Relaxed structures from a DFT study of Al(Me-amd)Cl adsorbed on Al/Co-terminated CoAl(110)

They can include metastable forms and reference structures, such as a clean host or a free molecule. Learned potentials proposed many of the starting structures, and made any amorphous part.

A slab (Al33C4ClCo32H9N2), relaxed in rev-vdW-DF2 with the first 32 atoms held:
81
Lattice="9.8332 0 0 -3.2777 9.2708 0 0 0 25" pbc="T T F"
Al 0 0 6
Co 2.458 0 6
Al 4.917 0 6
Co 7.375 0 6
Co -0.819 2.318 6
Al 1.639 2.318 6
Co 4.097 2.318 6
Al 6.555 2.318 6
Al -1.639 4.635 6
Co 0.819 4.635 6
Al 3.278 4.635 6
Co 5.736 4.635 6
Co -2.458 6.953 6
Al 0 6.953 6
Co 2.458 6.953 6
Al 4.917 6.953 6
Co 0.819 1.159 8.007
Al 3.278 1.159 8.007
Co 5.736 1.159 8.007
Al 8.194 1.159 8.007
Al 0 3.477 8.007
Co 2.458 3.477 8.007
Al 4.917 3.477 8.007
Co 7.375 3.477 8.007
Co -0.819 5.794 8.007
Al 1.639 5.794 8.007
Co 4.097 5.794 8.007
Al 6.555 5.794 8.007
Al -1.639 8.112 8.007
Co 0.819 8.112 8.007
Al 3.278 8.112 8.007
Co 5.736 8.112 8.007
Co -0.811 2.311 9.988
Al 1.648 2.33 9.999
Co 4.112 2.327 9.969
Al 6.566 2.317 9.992
Co 0.813 4.637 10
Al 3.277 4.63 10.036
Co 5.727 4.634 9.993
Al 8.181 4.629 10.018
Co -2.441 6.962 10.031
Al 0 6.962 10.032
Co 2.444 6.961 10.016
Al 4.918 6.95 10.02
Co -0.826 9.255 10.013
Al 1.646 9.257 10.041
Co 4.1 9.265 9.998
Al 6.543 9.256 10.013
Co 0.831 1.17 11.911
Co 5.804 1.204 11.925
Co 7.341 3.433 11.931
Co -0.804 5.77 11.933
Al 3.365 1.167 11.952
Co 2.439 3.413 12.001
Co 4.111 5.8 11.956
Co 5.745 8.087 11.952
Al -0.036 3.461 12.088
Al 1.693 5.724 12.092
Al 6.556 5.773 12.105
Co 0.811 8.022 12.064
Al 3.282 8.127 12.129
Al 8.242 1.147 12.169
Al 4.893 3.486 12.161
Al -1.664 8.232 12.314
H -1.04 5.979 13.841
Al 1.605 1.847 13.942
N -0.351 8.009 13.857
C -0.476 6.685 14.508
C 0.299 8.942 14.654
N 3.147 0.924 14.755
H 0.479 6.205 14.762
H 4.979 1.971 15.076
H 1.879 7.54 15.137
H -1.101 6.763 15.418
H 2.292 9.24 15.402
C 3.974 1.874 15.521
H 3.498 2.864 15.493
C 1.483 8.502 15.475
Cl 0.641 2.696 15.688
H 1.204 8.422 16.54
H 4.061 1.569 16.574

A slab (Al33C4ClCo32H9N2), relaxed in rev-vdW-DF2 with the first 32 atoms held:
81
Lattice="9.8332 0 0 -3.2777 9.2708 0 0 0 25" pbc="T T F"
Al 0 0 6
Co 2.458 0 6
Al 4.917 0 6
Co 7.375 0 6
Co -0.819 2.318 6
Al 1.639 2.318 6
Co 4.097 2.318 6
Al 6.555 2.318 6
Al -1.639 4.635 6
Co 0.819 4.635 6
Al 3.278 4.635 6
Co 5.736 4.635 6
Co -2.458 6.953 6
Al 0 6.953 6
Co 2.458 6.953 6
Al 4.917 6.953 6
Co 0.819 1.159 8.007
Al 3.278 1.159 8.007
Co 5.736 1.159 8.007
Al 8.194 1.159 8.007
Al 0 3.477 8.007
Co 2.458 3.477 8.007
Al 4.917 3.477 8.007
Co 7.375 3.477 8.007
Co -0.819 5.794 8.007
Al 1.639 5.794 8.007
Co 4.097 5.794 8.007
Al 6.555 5.794 8.007
Al -1.639 8.112 8.007
Co 0.819 8.112 8.007
Al 3.278 8.112 8.007
Co 5.736 8.112 8.007
Co 2.444 0.011 10.008
Al 4.92 0.002 10.008
Co -0.804 2.306 10.011
Co 4.09 2.324 9.988
Al 6.55 2.319 10.018
Al -1.64 4.638 10.008
Co 0.828 4.631 9.986
Al 3.28 4.639 10.016
Co 5.737 4.637 10
Al 0.004 6.949 10.014
Al 4.91 6.945 10.017
Co 2.459 6.955 9.998
Co 7.366 6.955 9.985
Co 4.102 9.263 9.989
Al 0.008 0.012 10.057
Al 1.635 2.312 10.061
Co 5.715 1.154 11.934
Co 7.386 3.492 11.938
Co -0.822 5.778 11.927
Co 4.09 5.791 11.947
Co 0.827 8.132 11.93
Co 2.479 3.514 11.95
Co 5.73 8.11 11.97
Al 3.291 1.173 12.079
Al 8.139 1.154 12.069
Al 0.004 3.499 12.07
Al 4.935 3.479 12.14
Al 1.63 5.818 12.138
Al -1.629 8.064 12.059
Co 0.817 1.155 12.185
Al 6.553 5.815 12.154
Al 3.289 8.119 12.17
Al 6.179 8.71 14.155
N 0.748 1.082 14.362
H -0.501 2.739 14.684
H 1.235 3.117 14.842
C 1.737 0.31 14.964
C 0.465 2.353 15.045
N -1.88 8.312 14.963
H -1.386 6.288 15.057
H 0.01 7.375 15.234
H 3.85 0.26 15.292
H 3.15 1.904 15.261
C -1.053 7.242 15.49
C 2.977 0.868 15.576
Cl 4.782 8.716 15.807
H 0.375 2.2 16.135
H -1.158 7.19 16.587
H 2.898 0.838 16.677

A slab (Al33C4ClCo32H9N2), relaxed in rev-vdW-DF2 with the first 32 atoms held:
81
Lattice="9.8332 0 0 -3.2777 9.2708 0 0 0 25" pbc="T T F"
Al 0 0 6
Co 2.458 0 6
Al 4.917 0 6
Co 7.375 0 6
Co -0.819 2.318 6
Al 1.639 2.318 6
Co 4.097 2.318 6
Al 6.555 2.318 6
Al -1.639 4.635 6
Co 0.819 4.635 6
Al 3.278 4.635 6
Co 5.736 4.635 6
Co -2.458 6.953 6
Al 0 6.953 6
Co 2.458 6.953 6
Al 4.917 6.953 6
Co 0.819 1.159 8.007
Al 3.278 1.159 8.007
Co 5.736 1.159 8.007
Al 8.194 1.159 8.007
Al 0 3.477 8.007
Co 2.458 3.477 8.007
Al 4.917 3.477 8.007
Co 7.375 3.477 8.007
Co -0.819 5.794 8.007
Al 1.639 5.794 8.007
Co 4.097 5.794 8.007
Al 6.555 5.794 8.007
Al -1.639 8.112 8.007
Co 0.819 8.112 8.007
Al 3.278 8.112 8.007
Co 5.736 8.112 8.007
Co 2.453 0 9.981
Co 7.369 0.009 9.987
Al 1.639 2.328 10.038
Co 4.077 2.332 10.013
Al 6.552 2.321 10.017
Co 9.013 2.314 9.995
Co 0.84 4.642 10.029
Co 5.74 4.634 9.998
Al 8.189 4.627 10.014
Co -2.45 6.945 9.987
Co 2.459 6.937 10.015
Al 0.006 6.955 10.013
Al 4.927 6.962 9.983
Al 1.641 9.268 10.015
Al 6.545 9.265 10.007
Al 3.28 4.625 10.071
Co 0.796 1.139 11.918
Co 5.736 1.173 11.938
Co -0.788 5.798 11.945
Co 4.214 5.851 11.911
Co 5.716 8.087 11.927
Co 7.367 3.462 11.952
Co 0.801 8.071 11.965
Al 3.307 1.089 12.058
Al 8.188 1.137 12.141
Co 2.447 3.395 12.142
Al -0.039 3.502 12.076
Al 4.922 3.492 12.128
Al -1.674 8.112 12.07
Al 3.261 8.142 12.1
Al 1.775 5.768 12.214
Al 6.63 5.8 12.182
Al 0.025 6.768 13.917
N 2.007 3.419 14.1
H 1.239 1.445 14.236
N 1.729 5.742 14.294
H 2.969 1.623 14.632
C 1.98 2.095 14.745
H 2.595 7.636 14.693
C 1.694 4.448 14.847
H 3.705 6.257 14.937
C 2.668 6.604 15.071
H 1.738 2.125 15.813
Cl -0.695 7.486 15.825
H 2.414 6.625 16.14
C 1.258 4.331 16.289
H 0.42 3.623 16.377
H 0.909 5.302 16.656
H 2.067 3.975 16.945

A slab (Al33C4ClCo32H9N2), relaxed in rev-vdW-DF2 with the first 32 atoms held:
81
Lattice="9.8332 0 0 -3.2777 9.2708 0 0 0 25" pbc="T T F"
Al 0 0 6
Co 2.458 0 6
Al 4.917 0 6
Co 7.375 0 6
Co -0.819 2.318 6
Al 1.639 2.318 6
Co 4.097 2.318 6
Al 6.555 2.318 6
Al -1.639 4.635 6
Co 0.819 4.635 6
Al 3.278 4.635 6
Co 5.736 4.635 6
Co -2.458 6.953 6
Al 0 6.953 6
Co 2.458 6.953 6
Al 4.917 6.953 6
Co 0.819 1.159 8.007
Al 3.278 1.159 8.007
Co 5.736 1.159 8.007
Al 8.194 1.159 8.007
Al 0 3.477 8.007
Co 2.458 3.477 8.007
Al 4.917 3.477 8.007
Co 7.375 3.477 8.007
Co -0.819 5.794 8.007
Al 1.639 5.794 8.007
Co 4.097 5.794 8.007
Al 6.555 5.794 8.007
Al -1.639 8.112 8.007
Co 0.819 8.112 8.007
Al 3.278 8.112 8.007
Co 5.736 8.112 8.007
Co 2.451 0.001 9.985
Co 7.374 0.001 9.998
Co -0.816 2.311 9.985
Al 1.648 2.33 10.037
Co 4.086 2.328 10.012
Al 6.557 2.319 10.012
Co 0.833 4.629 10.012
Co 5.73 4.641 9.993
Al 8.19 4.637 10.017
Co 2.465 6.95 9.993
Co -2.458 6.952 9.998
Al 0.001 6.955 10.012
Al 4.919 6.956 10.017
Al 1.642 9.267 10.018
Al 6.547 9.259 10.012
Al 3.277 4.634 10.054
Co 0.822 1.162 11.945
Co 5.745 1.171 11.939
Co 7.36 3.474 11.937
Co -0.812 5.807 11.939
Co 4.119 5.826 11.948
Co 0.821 8.097 11.937
Co 5.731 8.105 11.948
Al 3.29 1.11 12.071
Al 8.213 1.164 12.139
Al -0.05 3.473 12.068
Co 2.453 3.471 12.092
Al 4.934 3.483 12.107
Al 1.638 5.814 12.108
Al 6.574 5.797 12.146
Al -1.64 8.132 12.139
Al 3.274 8.131 12.146
Al 1.102 1.572 14.179
Cl 2.421 3.413 14.517
H 7.973 2.854 15.165
H -0.062 8.413 15.191
N 1.509 0.274 15.548
N -0.272 1.566 15.536
H 7.462 1.26 15.75
H -1.435 7.452 15.774
C 8.234 2.043 15.859
C -0.919 8.422 15.88
C 0.317 0.51 16.112
H 5.723 8.087 16.687
H 8.18 2.446 16.886
H -0.524 8.496 16.908
C 6.251 8.927 17.169
H 8.798 0.221 17.76
H -2.819 8.505 17.835

A slab (Al33C4ClCo32H9N2), relaxed in rev-vdW-DF2 with the first 32 atoms held:
81
Lattice="9.8332 0 0 -3.2777 9.2708 0 0 0 25" pbc="T T F"
Al 0 0 6
Co 2.458 0 6
Al 4.917 0 6
Co 7.375 0 6
Co -0.819 2.318 6
Al 1.639 2.318 6
Co 4.097 2.318 6
Al 6.555 2.318 6
Al -1.639 4.635 6
Co 0.819 4.635 6
Al 3.278 4.635 6
Co 5.736 4.635 6
Co -2.458 6.953 6
Al 0 6.953 6
Co 2.458 6.953 6
Al 4.917 6.953 6
Co 0.819 1.159 8.007
Al 3.278 1.159 8.007
Co 5.736 1.159 8.007
Al 8.194 1.159 8.007
Al 0 3.477 8.007
Co 2.458 3.477 8.007
Al 4.917 3.477 8.007
Co 7.375 3.477 8.007
Co -0.819 5.794 8.007
Al 1.639 5.794 8.007
Co 4.097 5.794 8.007
Al 6.555 5.794 8.007
Al -1.639 8.112 8.007
Co 0.819 8.112 8.007
Al 3.278 8.112 8.007
Co 5.736 8.112 8.007
Al -0.001 0.002 10.008
Al 4.919 0.004 10.016
Co 7.376 0.002 10
Al 1.643 2.314 10.013
Co 4.098 2.32 9.998
Al 6.549 2.31 10.017
Co 9.005 2.32 9.985
Co 0.805 4.647 10.008
Al 3.281 4.638 10.008
Co 5.74 4.628 9.989
Co -2.443 6.942 10.011
Co 2.451 6.96 9.989
Al 4.911 6.955 10.018
Co -0.811 9.268 9.986
Al -1.631 4.648 10.057
Al -0.004 6.948 10.061
Co 0.817 1.143 11.927
Co 5.729 1.156 11.947
Co 2.466 3.496 11.931
Co 4.076 5.789 11.934
Co 5.747 8.127 11.938
Co 7.369 3.475 11.971
Co 0.84 8.149 11.95
Al 3.269 1.183 12.138
Al 0.01 3.43 12.059
Al 1.651 5.809 12.079
Al 6.5 5.789 12.068
Al -1.634 8.136 12.069
Al 3.296 8.115 12.14
Al 8.192 1.18 12.155
Al 4.928 3.483 12.17
Co -0.824 5.793 12.185
Al 7.821 4.067 14.157
N -0.912 5.726 14.359
H -2.186 7.365 14.674
H -0.457 7.765 14.85
N -0.229 3.696 14.961
C 0.089 4.97 14.961
C -1.219 6.99 15.043
H 0.289 1.679 15.072
H 1.675 2.783 15.214
H 1.483 6.584 15.241
H 2.201 4.949 15.309
C 0.618 2.642 15.489
C 1.319 5.551 15.573
Cl 6.431 4.046 15.814
H -1.316 6.832 16.131
H 0.531 2.6 16.587
H 1.229 5.541 16.673
